Relaxed structures: Au(001) on Al2SiO5(101) (andalusite structure)

The metal film is strained to fit the substrate, and the learned potential PET-MAD placed it. DFT then relaxed the substrate's upper half and the film's two nearest planes, with the rest of the film rigid.

The strained film alone (36 Au atoms), relaxed in r2SCAN+rVV10:
36
Lattice="0 7.8791 0 -9.5476 0 0 0 0 27.988" pbc="T T F"
Au -0.06 2.777 15.444
Au -7.286 1.311 15.531
Au -7.168 4.032 15.662
Au -2.21 1.095 15.805
Au -2.622 3.813 15.771
Au -4.828 0.286 16.025
Au -4.813 5.414 16.012
Au -7.582 6.626 16.352
Au -1.804 6.38 16.491
Au -4.825 2.642 17.642
Au -7.988 2.555 17.875
Au -1.33 2.612 17.934
Au -9.367 5.086 18.001
Au -0.018 0.026 18.071
Au -3.205 0.13 18.3
Au -6.379 0.221 18.314
Au -6.382 5.041 18.313
Au -3.263 4.962 18.311
Au -7.992 1.276 20.285
Au -4.809 1.276 20.285
Au -1.627 1.276 20.285
Au -7.992 3.902 20.285
Au -4.809 3.902 20.285
Au -1.627 3.902 20.285
Au -7.992 6.529 20.285
Au -4.809 6.529 20.285
Au -1.627 6.529 20.285
Au -6.401 2.589 22.335
Au -3.218 2.589 22.335
Au -0.036 2.589 22.335
Au -6.401 5.215 22.335
Au -3.218 5.215 22.335
Au -0.036 5.215 22.335
Au -6.401 7.842 22.335
Au -3.218 7.842 22.335
Au -0.036 7.842 22.335

The substrate's slab alone (16 Al, 40 O and 8 Si atoms), relaxed in r2SCAN+rVV10:
64
Lattice="0 7.8791 0 -9.5476 0 0 0 0 27.988" pbc="T T F"
O -7.305 1.103 5.501
O -2.531 2.836 5.5
O -4.543 0.967 5.743
O -9.317 2.972 5.743
Al -6.015 0.348 6.413
Si -3.377 1.837 6.405
Si -8.151 2.102 6.405
Al -1.241 3.59 6.412
O -2.306 0.673 6.986
O -7.08 3.266 6.986
O -2.129 5.022 7.153
O -6.903 6.795 7.153
Al -7.286 5.05 7.293
Al -2.513 6.768 7.293
O -8.707 1.139 7.701
O -3.933 2.8 7.701
O -8.966 5.073 7.666
O -4.192 6.745 7.666
O -6.07 1.129 8.038
O -1.296 2.809 8.037
Al -0.879 1.085 8.238
Al -5.653 2.854 8.237
O -5.854 4.717 8.269
O -1.081 7.101 8.269
Al -7.319 0.048 8.715
Al -2.545 3.891 8.714
Si -4.902 5.906 8.825
Si -0.128 5.912 8.825
O -3.765 5.032 9.601
O -8.539 6.787 9.601
O -1.005 4.984 9.798
O -5.779 6.835 9.797
O -0.839 1.034 10.058
O -5.613 2.905 10.058
O -7.657 1.057 10.276
O -2.884 2.881 10.275
Si -6.51 1.969 11.016
Si -1.737 1.969 11.016
Al -4.069 4.01 11.166
Al -8.842 7.807 11.167
O -5.556 0.79 11.596
O -0.783 3.148 11.596
Al -0.968 5.017 11.636
Al -5.742 6.8 11.636
O -5.322 5.077 11.841
O -0.548 6.739 11.84
O -2.454 1.123 12.16
O -7.228 2.814 12.16
O -2.687 5.092 12.177
O -7.461 6.725 12.177
Al -4.121 1.123 12.566
Al -8.896 2.815 12.566
O -9.267 1.071 12.727
O -4.493 2.867 12.727
O -9.099 4.597 12.885
O -4.325 7.22 12.885
Al -5.369 4.298 13.468
Si -8.02 5.753 13.466
Si -3.245 6.063 13.467
Al -0.595 7.519 13.468
O -6.858 4.879 14.127
O -2.083 6.937 14.127
O -4.089 5.066 14.378
O -8.862 6.75 14.377

The strained film alone (36 Au atoms), relaxed in r2SCAN+rVV10:
36
Lattice="0 7.8791 0 -9.5476 0 0 0 0 27.988" pbc="T T F"
Au -8.561 0.836 16.582
Au -5.378 0.836 16.582
Au -2.196 0.836 16.582
Au -8.56 3.463 16.582
Au -5.378 3.463 16.582
Au -2.196 3.463 16.582
Au -8.56 6.089 16.582
Au -5.378 6.089 16.582
Au -2.196 6.089 16.582
Au -6.968 2.15 18.607
Au -3.786 2.15 18.607
Au -0.603 2.15 18.607
Au -6.968 4.776 18.607
Au -3.786 4.776 18.607
Au -0.603 4.776 18.607
Au -6.968 7.403 18.607
Au -3.786 7.403 18.607
Au -0.603 7.403 18.607
Au -8.556 0.84 20.653
Au -5.374 0.84 20.653
Au -2.191 0.84 20.653
Au -8.556 3.467 20.653
Au -5.374 3.467 20.653
Au -2.191 3.467 20.653
Au -8.556 6.093 20.653
Au -5.374 6.093 20.653
Au -2.191 6.093 20.653
Au -6.965 2.153 22.703
Au -3.782 2.153 22.703
Au -0.6 2.153 22.703
Au -6.965 4.78 22.703
Au -3.782 4.78 22.703
Au -0.6 4.78 22.703
Au -6.965 7.406 22.703
Au -3.782 7.406 22.703
Au -0.6 7.406 22.703
